Relaxed surfaces of In4As3P (Pmm2)

Miller indices refer to the conventional cell with roughly a = 4.4 Å, b = 8.7 Å, c = 6.1 Å. A slab's termination, or an adsorbate's site, needn't be the most stable one. Unless it was free, the lattice is the bulk crystal's, which may come from another functional.

A (010) slab (6 As, 8 In and 2 P atoms), relaxed in r2SCAN+rVV10 with the first 8 atoms held:
16
Lattice="4.2642 0 0 0 6.0316 0 0 0 29.2386" pbc="T T F"
As 0 1.497 11.375
In 2.132 3.029 11.355
In 0 0.012 13.538
As 2.132 4.509 13.538
As 0 1.497 15.701
In 2.132 3.029 15.721
P 2.132 4.516 17.803
In 0 5.952 17.803
As 0 1.334 6.897
In 2.132 2.618 7.66
In 0 6.007 9.182
P 2.132 4.554 9.288
As 0 1.533 19.894
In 2.132 3.082 19.959
In 0 5.627 21.627
As 2.132 4.309 22.318

A (010) slab (12 As, 16 In and 4 P atoms), relaxed in r2SCAN+rVV10:
32
Lattice="4.2642 0 0 0 12.0631 0 0 0 31.4018" pbc="T T F"
As 2.132 10.337 6.928
In 0 11.552 7.625
As 0 7.372 8.973
In 2.132 8.893 9.246
As 0 1.568 9.274
In 2.132 2.888 9.913
In 0 6.207 11.267
P 2.132 10.564 11.318
In 0 11.984 11.478
P 2.132 4.721 11.567
As 0 1.582 13.535
As 0 7.634 13.501
In 2.132 9.168 13.46
In 2.132 3.134 13.603
As 2.132 10.656 15.646
In 0 0.127 15.736
In 0 6.159 15.666
As 2.132 4.624 15.755
In 2.132 9.166 17.799
As 0 1.603 17.9
In 2.132 3.136 17.942
As 0 7.614 17.867
P 2.132 10.753 19.835
In 0 5.952 19.924
In 0 0.175 20.135
P 2.132 4.533 20.084
In 2.132 8.92 21.488
As 0 7.599 22.127
In 2.132 2.862 22.155
As 0 1.34 22.428
In 0 5.521 23.777
As 2.132 4.306 24.474

A (100) slab (9 As, 12 In and 3 P atoms), relaxed in r2SCAN+rVV10 with the first 8 atoms held:
24
Lattice="6.0316 0 0 0 8.5309 0 0 0 25.0005" pbc="T T F"
As 4.509 0 11.434
In 3.029 2.183 11.434
P 4.516 4.265 11.434
In 3.029 6.348 11.434
In 0.012 0 13.566
As 1.497 2.163 13.566
In 5.952 4.265 13.566
As 1.497 6.368 13.566
As 4.707 0 6.874
P 4.68 4.265 7.021
In 3.431 2.158 7.605
In 3.431 6.373 7.605
In 5.976 0 9.213
As 1.462 2.149 9.308
In 5.928 4.265 9.26
As 1.462 6.382 9.308
As 4.47 0 15.69
P 4.467 4.265 15.66
In 2.971 2.179 15.788
In 2.971 6.352 15.788
In 0.338 4.265 17.326
In 0.419 0 17.377
As 1.667 2.166 18.101
As 1.667 6.365 18.101

A (122) slab (15 As, 20 In and 5 P atoms), relaxed in r2SCAN+rVV10 with the first 8 atoms held:
40
Lattice="10.4457 0 0 -3.4827 9.8502 0 0 0 22.9602" pbc="T T F"
In -0.046 3.726 11.435
As 0.865 1.262 11.498
In 3.49 1.27 11.525
P 7.83 3.697 11.486
As 4.346 6.135 11.468
In 6.971 6.108 11.475
As 0.862 8.625 11.481
In 3.488 8.614 11.499
As 0.771 1.12 6.94
As 0.772 8.435 6.927
As 7.722 3.552 6.962
P 4.218 6.028 7.054
In 3.264 0.881 7.661
In -0.222 3.416 7.686
In 6.649 5.814 7.674
In 3.257 8.268 7.677
In 0.054 0.059 9.27
In 7.009 2.544 9.315
In 3.432 4.965 9.253
As -2.595 7.406 9.346
In 0.039 7.386 9.256
As 7.865 0.046 9.368
As 4.371 2.506 9.368
P 0.865 4.959 9.369
As 7.843 0.047 13.631
P 4.387 2.509 13.587
In 6.958 2.534 13.643
As 0.882 4.952 13.589
As -2.605 7.407 13.611
In 0.031 0.051 13.724
In 3.52 4.924 13.688
In 0.029 7.442 13.719
In 3.258 0.964 15.24
In -0.239 3.318 15.274
In 6.716 5.809 15.33
In 3.221 8.282 15.325
P 0.832 1.131 15.905
As 7.711 3.499 16.004
As 4.214 5.976 16.032
As 0.73 8.527 16.041

A (110) slab (18 As, 24 In and 6 P atoms), relaxed in r2SCAN+rVV10:
48
Lattice="9.5373 0 0 0 12.0631 0 0 0 25.7827" pbc="T T F"
P 4.068 2.209 7.373
As 2.482 3.904 7.805
As 2.116 10.488 7.822
In 9.27 11.477 7.851
In 6.177 2.736 8.599
In 7.389 9.499 8.571
As 8.763 7.315 8.759
In 3.533 0.257 9.035
As 8.539 1.67 9.014
In 3.584 5.6 9.452
In 1.078 8.976 9.77
In 1.102 3.077 9.98
As 5.552 10.73 9.979
As 5.84 4.667 10.273
In 7.872 6.233 10.944
P 2.877 7.532 10.924
In 7.574 0.089 11.002
P 2.825 1.563 11.125
As 0.042 10.566 11.738
As 0.097 4.537 11.936
In 4.715 9.096 11.869
In 4.693 3.067 12.074
As 6.682 7.62 12.828
In 1.831 0.062 12.889
In 1.987 6.093 12.894
As 6.673 1.588 12.955
In 8.662 9.099 13.709
As 3.72 10.569 13.847
In 8.64 3.064 13.914
As 3.776 4.535 14.044
P 0.993 7.595 14.657
In 5.483 0.201 14.838
In 5.781 6.12 14.781
P 0.941 1.501 14.858
As 7.515 10.699 15.51
As 7.802 4.698 15.804
In 2.715 9.109 15.802
In 2.739 2.944 16.013
In 0.234 11.631 16.331
In 0.284 6.289 16.747
As 4.816 7.702 16.769
As 4.592 1.283 17.024
In 5.966 3.467 17.212
In 7.178 8.768 17.183
In 4.084 5.445 17.932
As 1.701 4.456 17.961
As 1.335 9.936 17.977
P 9.287 8.24 18.41
